Relaxed structures: R-3m Sb2Te2Se(0001) on Ama2 Sr2SnS4(100)

10 cells of Sb2Te2Se(0001) on 4 of Sr2SnS4(100), with [10-10] along [001]; the film is strained by +0.0% and −1.6% in the plane and +1.1% along its normal. The learned potential PET-MAD placed the film on the substrate, for up to three pairs of terminations. DFT then relaxed up to 6 Å on each side of the interface, with the rest of the substrate held and the rest of the film rigid, and the same atoms of each slab alone.

The interface (64 S, 60 Sb, 30 Se, 16 Sn, 32 Sr and 60 Te atoms), relaxed in r2SCAN+rVV10:
262
Lattice="4.1895 5.9473 0 -16.8848 11.8945 0 0 0 64" pbc="T T F"
Sr -4.183 11.736 7.275
Sr -12.625 17.683 7.275
S 1.395 6.453 7.452
S -7.047 12.401 7.452
S -5.47 6.173 7.566
S -13.912 12.12 7.566
S -2.026 7.355 9.109
S -10.468 13.302 9.109
Sn -4.41 7.521 9.248
Sn -12.853 13.468 9.248
S -2.569 4.146 9.342
S -11.011 10.093 9.342
S 0.215 1.629 9.393
Sn -2.212 1.814 9.369
S -8.227 7.576 9.393
Sn -10.654 7.761 9.369
S -4.806 9.914 9.378
S -13.248 15.861 9.378
Sr 0.517 4.479 9.521
Sr -7.926 10.427 9.521
Sr -5.493 4.103 9.776
Sr -13.935 10.05 9.776
S -5.092 6.593 11.383
S 1.191 6.664 11.376
S -13.535 12.54 11.383
S -7.251 12.611 11.376
Sr 0.012 0.019 11.847
Sr -8.43 5.966 11.847
Sr -2.135 6.019 11.812
Sr -10.577 11.966 11.812
S -0.506 3.337 12.408
S -8.948 9.284 12.408
S -2.632 9.284 12.408
S -11.075 15.231 12.408
Sr -2.451 2.074 14.358
Sn -5.993 4.462 14.358
Sn 0.323 4.462 14.358
S -3.642 4.895 14.358
S 2.674 4.895 14.358
S -7.079 6.631 14.358
S -0.763 6.631 14.358
Sr -10.893 8.021 14.358
Sr -4.577 8.021 14.358
Sn -14.435 10.409 14.358
Sn -8.119 10.409 14.358
S -12.084 10.842 14.358
S -5.769 10.842 14.358
S -15.521 12.579 14.358
S -9.205 12.579 14.358
Sr -13.019 13.969 14.358
S -0.506 3.337 16.308
S -8.948 9.284 16.308
S -2.632 9.284 16.308
S -11.075 15.231 16.308
Sr -2.129 5.944 16.857
Sr 4.187 5.943 16.857
Sr -10.571 11.891 16.857
Sr -4.255 11.891 16.857
S -5.13 6.594 17.405
S 1.186 6.594 17.405
S -13.573 12.541 17.405
S -7.257 12.541 17.405
S 0.185 1.514 19.355
Sn -2.224 1.807 19.355
S -2.607 4.166 19.355
Sr -5.664 4.338 19.355
Sr 0.652 4.338 19.355
S -8.257 7.461 19.355
S -1.941 7.461 19.355
Sn -10.666 7.754 19.355
Sn -4.35 7.754 19.355
S -11.049 10.113 19.355
S -4.733 10.113 19.355
Sr -14.107 10.285 19.355
Sr -7.791 10.285 19.355
S -10.384 13.409 19.355
Sn -12.793 13.701 19.355
S -13.175 16.06 19.355
S -5.164 6.568 21.29
S 1.214 6.579 21.298
S -13.578 12.518 21.293
S -7.227 12.539 21.31
Sr -2.124 5.94 21.866
Sr -8.356 5.994 21.924
Sr -16.795 11.922 21.888
Sr -10.545 11.907 21.863
S -0.424 3.338 22.292
S -8.825 9.296 22.336
S -2.717 9.298 22.288
S -11.051 15.275 22.297
Sr -4.931 8.156 23.891
Sr -13.224 14.025 23.942
Sr -2.266 1.927 24.16
S -3.796 4.569 24.172
Sr -10.784 7.996 24.155
Sn 0.354 4.447 24.286
S -0.678 6.645 24.334
Sn -8.104 10.446 24.34
S -12.206 10.767 24.323
S -9.139 12.639 24.346
S 2.676 4.892 24.369
Sn -1.986 10.189 24.413
Sn -14.592 10.327 24.409
S -5.79 10.934 24.44
S -15.57 12.502 24.601
S -7.079 6.438 24.688
S -2.936 8.732 26.081
S -11.276 14.831 26.109
S -0.658 3.414 26.195
S -9.132 9.358 26.214
Sr -2.449 5.783 26.362
Sr -10.704 11.868 26.556
Te -8.604 7.208 29.022
Te -4.849 9.02 29.026
Te -1.867 2.483 29.149
Te 1.927 4.254 29.06
Te -5.159 4.88 29.057
Te -11.991 9.645 29.087
Te -8.173 11.448 29.091
Te -15.37 11.997 29.051
Te -11.612 13.785 29.217
Te -1.349 6.708 29.273
Sb 3.314 6.194 30.817
Sb -3.873 6.881 30.835
Sb -7.196 9.159 30.78
Sb -3.478 11.014 30.783
Sb -6.767 13.369 30.822
Sb -0.402 4.441 30.865
Sb 0.037 8.736 30.945
Sb -10.569 11.615 30.903
Sb -14.039 13.953 30.853
Sb -10.164 15.834 30.852
Se -6.249 7.036 32.603
Se -5.795 11.2 32.576
Se -12.981 11.784 32.638
Se 0.518 2.251 32.688
Se -2.834 4.688 32.665
Se 0.948 6.449 32.66
Se -2.459 8.825 32.709
Se -9.593 9.396 32.709
Se -9.185 13.573 32.655
Se -12.567 15.943 32.663
Sb -1.862 2.465 34.462
Sb 1.921 4.249 34.462
Sb -5.239 4.844 34.462
Sb -1.456 6.628 34.462
Sb -8.616 7.223 34.462
Sb -4.833 9.007 34.462
Sb -11.993 9.602 34.462
Sb -8.21 11.386 34.462
Sb -15.37 11.981 34.462
Sb -11.587 13.765 34.462
Te -0.471 4.438 36.213
Te 3.312 6.223 36.213
Te -3.848 6.817 36.213
Te -0.065 8.601 36.213
Te -7.225 9.196 36.213
Te -3.442 10.98 36.213
Te -10.602 11.575 36.213
Te -6.819 13.359 36.213
Te -13.979 13.954 36.213
Te -10.196 15.738 36.213
Te 0.542 2.285 39.372
Te -2.835 4.664 39.372
Te 0.949 6.448 39.372
Te -6.212 7.043 39.372
Te -2.429 8.827 39.372
Te -9.589 9.422 39.372
Te -5.805 11.206 39.372
Te -12.966 11.8 39.372
Te -9.182 13.585 39.372
Te -12.559 15.963 39.372
Sb -1.85 2.474 41.12
Sb 1.933 4.258 41.12
Sb -5.227 4.853 41.12
Sb -1.444 6.637 41.12
Sb -8.604 7.232 41.12
Sb -4.821 9.016 41.12
Sb -11.981 9.611 41.12
Sb -8.198 11.395 41.12
Sb -15.358 11.99 41.12
Sb -11.575 13.774 41.12
Se -0.459 4.452 42.919
Se 3.324 6.236 42.919
Se -3.836 6.831 42.919
Se -0.053 8.615 42.919
Se -7.213 9.21 42.919
Se -3.43 10.994 42.919
Se -10.59 11.589 42.919
Se -6.807 13.373 42.919
Se -13.967 13.968 42.919
Se -10.184 15.752 42.919
Sb 0.524 2.267 44.717
Sb -2.853 4.646 44.717
Sb 0.93 6.43 44.717
Sb -6.23 7.025 44.717
Sb -2.446 8.809 44.717
Sb -9.607 9.404 44.717
Sb -5.823 11.188 44.717
Sb -12.984 11.783 44.717
Sb -9.2 13.567 44.717
Sb -12.577 15.946 44.717
Te -1.868 2.456 46.467
Te 1.915 4.24 46.467
Te -5.245 4.835 46.467
Te -1.461 6.619 46.467
Te -8.622 7.214 46.467
Te -4.838 8.998 46.467
Te -11.999 9.593 46.467
Te -8.215 11.377 46.467
Te -15.376 11.972 46.467
Te -11.592 13.756 46.467
Te -0.448 4.465 49.626
Te 3.335 6.25 49.626
Te -3.825 6.844 49.626
Te -0.042 8.629 49.626
Te -7.202 9.223 49.626
Te -3.419 11.008 49.626
Te -10.579 11.602 49.626
Te -6.796 13.386 49.626
Te -13.956 13.981 49.626
Te -10.173 15.765 49.626
Sb 0.536 2.276 51.375
Sb -2.841 4.655 51.375
Sb 0.943 6.439 51.375
Sb -6.218 7.034 51.375
Sb -2.434 8.818 51.375
Sb -9.595 9.413 51.375
Sb -5.811 11.197 51.375
Sb -12.972 11.792 51.375
Sb -9.188 13.576 51.375
Sb -12.565 15.955 51.375
Se -1.859 2.462 53.183
Se 1.924 4.246 53.183
Se -5.236 4.84 53.183
Se -1.453 6.625 53.183
Se -8.613 7.219 53.183
Se -4.829 9.004 53.183
Se -11.99 9.598 53.183
Se -8.206 11.382 53.183
Se -15.367 11.977 53.183
Se -11.583 13.761 53.183
Sb -0.476 4.433 54.994
Sb 3.307 6.217 54.994
Sb -3.853 6.812 54.994
Sb -0.07 8.596 54.994
Sb -7.23 9.191 54.994
Sb -3.447 10.975 54.994
Sb -10.607 11.569 54.994
Sb -6.824 13.353 54.994
Sb -13.984 13.948 54.994
Sb -10.201 15.732 54.994
Te 0.507 2.237 56.733
Te -2.87 4.616 56.733
Te 0.913 6.4 56.733
Te -6.247 6.995 56.733
Te -2.464 8.779 56.733
Te -9.624 9.374 56.733
Te -5.841 11.158 56.733
Te -13.001 11.753 56.733
Te -9.218 13.537 56.733
Te -12.595 15.916 56.733

The strained slab of R-3m Sb2Te2Se(0001) alone (60 Sb, 30 Se and 60 Te atoms), relaxed in r2SCAN+rVV10:
150
Lattice="4.1895 5.9473 0 -16.8848 11.8945 0 0 0 40.96" pbc="T T F"
Te -1.84 2.487 6.666
Te 1.943 4.271 6.666
Te -5.217 4.865 6.666
Te -1.434 6.65 6.666
Te -8.594 7.244 6.666
Te -4.811 9.029 6.666
Te -11.971 9.623 6.666
Te -8.188 11.407 6.666
Te -15.348 12.002 6.666
Te -11.565 13.786 6.666
Sb -0.451 4.46 8.403
Sb 3.332 6.244 8.403
Sb -3.828 6.838 8.403
Sb -0.045 8.623 8.403
Sb -7.205 9.217 8.403
Sb -3.422 11.002 8.403
Sb -10.582 11.596 8.403
Sb -6.799 13.38 8.403
Sb -13.959 13.975 8.403
Sb -10.176 15.759 8.403
Se 0.528 2.268 10.216
Se -2.849 4.647 10.216
Se 0.935 6.431 10.216
Se -6.225 7.026 10.216
Se -2.442 8.81 10.216
Se -9.602 9.405 10.216
Se -5.819 11.189 10.216
Se -12.979 11.783 10.216
Se -9.196 13.568 10.216
Se -12.573 15.947 10.216
Sb -1.874 2.449 12.023
Sb 1.909 4.234 12.023
Sb -5.251 4.828 12.023
Sb -1.468 6.612 12.023
Sb -8.628 7.207 12.023
Sb -4.845 8.991 12.023
Sb -12.005 9.586 12.023
Sb -8.222 11.37 12.023
Sb -15.382 11.965 12.023
Sb -11.599 13.749 12.023
Te -0.483 4.423 13.774
Te 3.3 6.207 13.774
Te -3.86 6.801 13.774
Te -0.077 8.586 13.774
Te -7.237 9.18 13.774
Te -3.453 10.965 13.774
Te -10.614 11.559 13.774
Te -6.83 13.344 13.774
Te -13.991 13.938 13.774
Te -10.207 15.722 13.774
Te 0.531 2.269 16.933
Te -2.846 4.648 16.933
Te 0.937 6.432 16.933
Te -6.223 7.027 16.933
Te -2.44 8.811 16.933
Te -9.6 9.406 16.933
Te -5.817 11.19 16.933
Te -12.977 11.785 16.933
Te -9.194 13.569 16.933
Te -12.571 15.948 16.933
Sb -1.862 2.458 18.681
Sb 1.921 4.243 18.681
Sb -5.239 4.837 18.681
Sb -1.456 6.622 18.681
Sb -8.616 7.216 18.681
Sb -4.833 9.001 18.681
Sb -11.993 9.595 18.681
Sb -8.21 11.379 18.681
Sb -15.37 11.974 18.681
Sb -11.587 13.758 18.681
Se -0.471 4.436 20.48
Se 3.313 6.22 20.48
Se -3.848 6.815 20.48
Se -0.064 8.599 20.48
Se -7.224 9.194 20.48
Se -3.441 10.978 20.48
Se -10.601 11.573 20.48
Se -6.818 13.357 20.48
Se -13.978 13.952 20.48
Se -10.195 15.736 20.48
Sb 0.513 2.251 22.277
Sb -2.864 4.63 22.277
Sb 0.919 6.414 22.277
Sb -6.241 7.009 22.277
Sb -2.458 8.793 22.277
Sb -9.618 9.388 22.277
Sb -5.835 11.172 22.277
Sb -12.995 11.767 22.277
Sb -9.212 13.551 22.277
Sb -12.589 15.93 22.277
Te -1.879 2.44 24.028
Te 1.904 4.224 24.028
Te -5.256 4.819 24.028
Te -1.473 6.603 24.028
Te -8.633 7.198 24.028
Te -4.85 8.982 24.028
Te -12.01 9.577 24.028
Te -8.227 11.361 24.028
Te -15.387 11.956 24.028
Te -11.604 13.74 24.028
Te -0.46 4.45 27.187
Te 3.324 6.234 27.187
Te -3.837 6.829 27.187
Te -0.053 8.613 27.187
Te -7.213 9.207 27.187
Te -3.43 10.992 27.187
Te -10.59 11.586 27.187
Te -6.807 13.371 27.187
Te -13.967 13.965 27.187
Te -10.184 15.749 27.187
Sb 0.525 2.26 28.936
Sb -2.852 4.639 28.936
Sb 0.931 6.423 28.936
Sb -6.229 7.018 28.936
Sb -2.446 8.802 28.936
Sb -9.606 9.397 28.936
Sb -5.823 11.181 28.936
Sb -12.983 11.776 28.936
Sb -9.2 13.56 28.936
Sb -12.577 15.939 28.936
Se -1.87 2.446 30.744
Se 1.913 4.23 30.744
Se -5.247 4.825 30.744
Se -1.464 6.609 30.744
Se -8.624 7.204 30.744
Se -4.841 8.988 30.744
Se -12.001 9.582 30.744
Se -8.218 11.367 30.744
Se -15.378 11.961 30.744
Se -11.595 13.745 30.744
Sb -0.488 4.417 32.555
Sb 3.295 6.201 32.555
Sb -3.865 6.796 32.555
Sb -0.082 8.58 32.555
Sb -7.242 9.175 32.555
Sb -3.459 10.959 32.555
Sb -10.619 11.554 32.555
Sb -6.836 13.338 32.555
Sb -13.996 13.932 32.555
Sb -10.213 15.717 32.555
Te 0.495 2.221 34.294
Te -2.882 4.6 34.294
Te 0.902 6.384 34.294
Te -6.258 6.979 34.294
Te -2.475 8.763 34.294
Te -9.636 9.358 34.294
Te -5.852 11.142 34.294
Te -13.012 11.737 34.294
Te -9.229 13.521 34.294
Te -12.606 15.9 34.294
